Relaxed point defects in HgCd3Se4 (P-43m)

Each is one defect in a periodic cell, named by the atoms that it adds and removes. Nearby atoms may have rearranged, and its site needn't be the most stable one. Unless it was free, the lattice is the bulk crystal's, which may come from another functional.

As in place of one Se atom (AsCd18Hg6Se23, charge +1), relaxed in r2SCAN+rVV10:
48
Lattice="-6.1123 -6.1123 6.1123 -6.1123 6.1123 6.1123 -6.1123 0 -12.2245" pbc="T T T"
Se -7.691 -1.571 -10.562
Se -10.731 4.571 -7.6
Se -7.842 1.473 -7.496
Hg -5.898 0.134 -6.242
Hg -12.208 0.005 -6.122
Cd -9.182 -2.912 -5.952
Cd -9.313 3.05 -5.985
Se -7.356 -1.468 -4.696
Se -10.727 1.45 -4.469
As -10.489 -3.948 -3.947
Cd -12.883 -3.286 -3.278
Cd -9.032 -0.144 -3.186
Cd -3.088 0.073 -3.138
Cd -6.133 3.019 -3.107
Cd -15.354 0.066 -2.954
Cd -12.184 3.032 -2.975
Se -10.47 -2.157 -2.176
Se -7.662 1.476 -1.611
Se -10.598 4.587 -1.595
Se -4.477 -1.493 -1.533
Se -13.853 1.63 -1.474
Cd -8.974 -3.09 -0.17
Hg -6.092 -0.003 -0.058
Cd -9.103 3.056 -0.085
Hg -12.56 0.334 0.366
Se -10.597 -4.428 1.446
Se -7.664 -1.506 1.475
Se -10.573 1.527 1.5
Se -4.605 1.522 1.549
Se -13.858 -1.531 1.592
Se -7.673 4.544 1.567
Cd -6.149 -3.019 2.999
Cd -12.097 3.097 3.044
Cd -9.151 -0.049 3.082
Cd -3.174 -0.026 3.115
Cd -15.228 0.178 3.149
Cd -6.142 3.013 3.069
Se -10.708 -1.592 4.517
Se -7.698 -4.501 4.561
Se -4.638 -1.589 4.607
Se -13.452 1.474 4.611
Se -7.679 1.53 4.604
Hg -6.55 5.817 5.846
Cd -9.26 -3.048 6.128
Hg -12.118 -0.152 6.222
Cd -9.19 3.03 6.155
Se -7.842 -1.391 7.597
Se -10.709 1.546 7.693

As in place of one Se atom (AsCd18Hg6Se23, charge +3), relaxed in r2SCAN+rVV10:
48
Lattice="-6.1123 -6.1123 6.1123 -6.1123 6.1123 6.1123 -6.1123 0 -12.2245" pbc="T T T"
Se -7.727 -1.604 -10.596
Se -7.815 1.501 -7.678
Se -10.657 -1.682 -7.486
Hg -5.887 0.437 -6.285
Cd -9.333 2.98 -6.087
Cd -8.912 -2.894 -5.898
Se -7.308 -1.22 -4.713
Se -10.757 1.488 -4.496
As -9.633 -4.031 -3.498
Cd -5.886 -2.802 -3.205
Cd -9.097 -0.081 -3.219
Cd -3.083 0.093 -3.083
Cd -6.18 2.997 -3.091
Cd -12.306 2.965 -3.011
Cd -12.927 -2.698 -2.898
Se -10.457 -2.18 -2.145
Se -7.689 1.456 -1.611
Se -4.465 -1.472 -1.498
Se -13.931 1.513 -1.515
Se -10.899 4.402 -1.324
Cd -8.852 -3.116 -0.052
Hg -6.059 0.065 -0.068
Cd -9.119 2.949 -0.047
Hg -12.574 0.404 0.376
Se -10.537 -4.368 1.491
Se -13.837 -1.606 1.476
Se -7.576 -1.486 1.491
Se -7.765 4.567 1.531
Se -10.601 1.493 1.564
Se -4.622 1.528 1.592
Cd -6.204 3.039 3.036
Cd -6.14 -2.984 3.103
Cd -9.148 -0.105 3.072
Cd -3.23 -0.116 3.082
Cd -15.46 -0.54 3.201
Se -13.785 1.64 4.055
Se -10.733 -1.616 4.507
Se -7.689 -4.499 4.59
Se -7.694 1.505 4.55
Se -4.641 4.553 4.572
Hg -6.571 5.759 5.811
Hg -6.031 0.07 5.993
Cd -9.174 2.988 6.109
Cd -9.263 -3.092 6.159
Hg -11.998 -0.348 6.348
Se -7.838 -1.315 7.489
Se -10.845 1.609 7.595
Cd -9.383 0.069 9.14

As in place of one Se atom (AsCd18Hg6Se23, charge +2, atomic moments summing to 0.5 μB), loosely relaxed in r2SCAN+rVV10:
48
Lattice="-6.1123 -6.1123 6.1123 -6.1123 6.1123 6.1123 -6.1123 0 -12.2245" pbc="T T T"
Se -7.673 -1.559 -10.599
Se -7.803 1.442 -7.502
Hg -5.892 0.118 -6.176
Cd -9.211 -2.855 -6.033
Cd -9.312 3.03 -6.001
Se -7.394 -1.496 -4.685
Se -10.756 1.466 -4.485
As -10.324 -3.901 -3.864
Cd -9.017 -0.057 -3.24
Cd -3.079 0.058 -3.122
Cd -12.864 -2.994 -2.972
Cd -12.246 3.014 -2.985
Cd -6.169 3.059 -3.044
Se -10.382 -2.171 -2.17
Se -7.687 1.481 -1.586
Se -4.484 -1.512 -1.546
Se -13.916 1.604 -1.493
Se -10.677 4.515 -1.528
Hg -6.079 -0.012 -0.09
Cd -8.967 -3.174 -0.037
Cd -9.116 3.033 -0.025
Hg -12.609 0.371 0.363
Se -10.65 -4.434 1.516
Se -7.646 -1.502 1.468
Se -10.604 1.494 1.517
Se -4.621 1.522 1.526
Se -7.672 4.577 1.538
Se -13.877 -1.531 1.582
Cd -6.151 -3.035 2.991
Cd -3.149 -0.001 3.049
Cd -6.155 3.028 3.025
Cd -12.097 3.085 3.045
Cd -9.15 -0.072 3.074
Cd -15.267 0.016 3.249
Se -10.678 -1.604 4.541
Se -4.636 -1.55 4.548
Se -7.678 -4.516 4.556
Se -13.518 1.47 4.578
Se -7.702 1.555 4.56
Se -4.583 4.536 4.575
Hg -6.518 5.77 5.78
Hg -6.077 0.082 6.005
Cd -9.227 -3.081 6.142
Cd -9.186 3.036 6.15
Hg -12.109 -0.135 6.174
Se -7.748 -1.408 7.547
Se -10.715 1.545 7.663
Cd -9.244 0.025 9.184

As in place of one Se atom (AsCd36Hg12Se47, charge -1), relaxed in r2SCAN+rVV10:
96
Lattice="6.1123 12.2245 6.1123 6.1123 6.1123 -12.2245 -6.1123 12.2245 -6.1123" pbc="T T T"
Cd -0.021 15.32 -15.296
Cd 3.02 18.335 -15.312
Se 1.551 16.773 -13.751
Hg 0.009 18.359 -12.285
Cd 3.06 21.404 -12.252
Cd 3.099 9.159 -12.244
Hg 0.013 12.248 -12.217
Cd -3.054 15.285 -12.209
Cd 3.078 15.28 -12.215
Se 4.552 10.702 -10.67
Se 1.551 13.776 -10.676
Se -1.519 16.82 -10.706
Se 4.594 16.806 -10.684
Se 1.544 19.883 -10.704
Se 4.58 22.918 -10.691
Cd 3.099 6.089 -9.186
Cd 6.115 9.145 -9.195
Cd 0.015 9.173 -9.167
Cd 0.011 15.308 -9.179
Cd 6.118 15.273 -9.164
Cd 3.063 18.349 -9.182
Cd 0.012 21.405 -9.182
Cd 6.124 21.416 -9.16
Cd 3.071 24.454 -9.159
Cd -3.072 12.202 -9.127
Cd 3.047 12.232 -9.146
Se -1.531 13.787 -7.681
Se 1.545 16.821 -7.65
Se 4.584 19.884 -7.653
Se 4.541 7.675 -7.643
Se 1.518 10.707 -7.63
Se 7.623 10.704 -7.632
Se 4.568 13.775 -7.634
Se 7.65 16.796 -7.644
Se 1.54 22.923 -7.642
Se 7.663 22.923 -7.636
Se 4.581 26.001 -7.645
Hg 0.009 6.136 -6.1
Cd -3.07 9.207 -6.132
Cd 3.045 9.196 -6.1
Hg -0.062 12.246 -6.102
Hg 6.133 12.257 -6.093
Cd -3.083 15.258 -6.107
Cd 3.042 15.293 -6.099
Cd 9.188 15.293 -6.1
Hg 0.019 18.369 -6.091
Hg 6.137 18.363 -6.1
Cd 3.081 21.419 -6.109
Hg -5.895 12.441 -5.904
Se 1.547 7.665 -4.559
Se -1.529 10.663 -4.56
Se 4.574 10.709 -4.567
Se 1.52 13.77 -4.568
Se -1.52 16.817 -4.6
Se 4.582 16.81 -4.573
Se 10.719 16.828 -4.624
Se 1.568 19.9 -4.563
Se 7.68 19.886 -4.565
Se 4.59 22.93 -4.563
Se 7.661 13.788 -4.545
As -4.459 13.884 -4.458
Cd -3.056 6.126 -3.056
Cd 3.077 6.121 -3.064
Cd -0.028 15.292 -3.051
Cd -3.056 18.305 -3.054
Cd -0.019 3.048 -3.013
Cd 0.008 9.169 -3.033
Cd 3.042 12.236 -3.048
Cd 6.115 15.307 -3.031
Cd 3.065 18.342 -3.04
Cd 0.012 21.404 -3.038
Se 1.555 4.589 -1.559
Se -1.526 7.64 -1.525
Se 4.59 7.662 -1.544
Se 1.539 10.694 -1.518
Se -1.536 13.747 -1.535
Se 4.572 13.772 -1.528
Se 1.534 16.805 -1.532
Se 7.663 16.818 -1.523
Se -1.545 19.872 -1.545
Se 4.58 19.889 -1.531
Se 1.491 22.938 -1.509
Hg 0.008 6.072 0.009
Cd 3.059 9.161 0.007
Hg 0.013 12.27 0.015
Hg 6.126 12.251 0.026
Cd 3.065 15.304 0.013
Hg 0.011 18.371 0.011
Se 1.542 7.636 1.542
Se 4.58 10.684 1.538
Se 4.589 16.811 1.55
Se 1.546 19.9 1.546
Se 1.564 13.776 1.564
Se 7.66 13.774 1.567
Cd 3.08 12.228 3.08
Se 4.606 13.718 4.605

As in place of one Se atom (AsCd36Hg12Se47, atomic moments summing to 0.6 μB), relaxed in r2SCAN+rVV10:
96
Lattice="6.1123 12.2245 6.1123 6.1123 6.1123 -12.2245 -6.1123 12.2245 -6.1123" pbc="T T T"
As 1.633 19.92 -16.66
Cd -0.013 15.351 -15.319
Cd 3.052 24.421 -15.273
Se 1.561 16.823 -13.777
Se 4.642 19.891 -13.69
Cd 3.064 9.185 -12.238
Hg 6.123 12.179 -12.2
Hg -0.01 12.282 -12.225
Cd 3.082 15.29 -12.239
Hg 0.011 18.352 -12.248
Cd 3.06 21.417 -12.222
Se 4.579 10.667 -10.66
Se 1.568 13.778 -10.689
Se -1.519 16.805 -10.69
Se 4.59 16.796 -10.68
Se 1.55 19.877 -10.687
Se 4.582 22.935 -10.68
Cd 0.022 9.186 -9.185
Cd 3.068 12.224 -9.159
Cd 0.046 15.314 -9.181
Cd 6.113 15.257 -9.166
Cd 3.069 18.34 -9.171
Cd 0.016 21.4 -9.172
Cd 6.116 21.425 -9.154
Cd 3.072 24.47 -9.15
Cd 6.108 9.105 -9.138
Se -1.486 13.726 -7.708
Se 4.583 19.882 -7.656
Se 4.582 26.042 -7.662
Se 4.524 7.656 -7.605
Se 1.544 10.693 -7.64
Se 7.63 10.698 -7.625
Se 4.574 13.764 -7.631
Se 1.55 16.82 -7.629
Se 7.636 16.783 -7.643
Se 1.539 22.93 -7.646
Se 7.648 22.943 -7.638
Cd 3.044 3.073 -6.1
Hg 0.011 6.18 -6.13
Cd -3.09 9.229 -6.133
Cd 3.047 9.21 -6.058
Hg -0.003 12.214 -6.087
Hg 6.155 12.274 -6.086
Cd -3.009 15.173 -6.147
Cd 3.059 15.286 -6.096
Cd 9.214 15.317 -6.11
Hg 0.008 18.357 -6.08
Hg 6.134 18.37 -6.104
Cd 3.059 21.4 -6.124
Se 10.757 16.892 -4.653
Se -1.514 10.658 -4.559
Se 4.598 10.721 -4.554
Se 1.537 13.77 -4.561
Se 7.686 13.811 -4.552
Se -1.551 16.771 -4.586
Se 4.584 16.817 -4.577
Se 1.551 19.889 -4.559
Se 7.679 19.879 -4.567
Se 4.589 22.917 -4.599
Se 1.562 7.643 -4.536
Cd -0.012 3.073 -3.06
Cd -3.055 6.125 -3.06
Cd 9.201 18.305 -3.069
Cd 3.076 6.089 -3.034
Cd 0.015 9.152 -3.023
Cd 3.056 12.235 -3.041
Cd -2.947 12.259 -3.018
Cd 0.007 15.298 -3.041
Cd 6.109 15.303 -3.047
Cd 3.082 18.353 -3.043
Cd 0.011 21.412 -3.033
Cd 3.042 24.392 -3.044
Se 1.561 4.531 -1.51
Se -1.519 7.627 -1.518
Se 4.594 7.643 -1.538
Se 1.55 10.687 -1.521
Se 4.576 13.778 -1.531
Se 1.546 16.825 -1.531
Se 7.648 16.82 -1.529
Se -1.54 19.87 -1.547
Se 4.572 19.924 -1.54
Se 1.47 22.972 -1.498
Cd 3.063 9.15 -0.003
Hg 6.123 12.26 0.016
Cd 3.074 15.316 0.004
Hg 0.017 18.373 0.018
Hg 0.111 0.382 0.058
Hg 0.069 12.226 0.068
Se 1.548 7.637 1.541
Se 4.59 10.671 1.516
Se 4.597 16.837 1.527
Se 1.549 19.906 1.548
Se 1.571 13.801 1.567
Se 7.666 13.767 1.56
Cd 3.034 12.164 3.027
Se 4.527 13.762 4.516
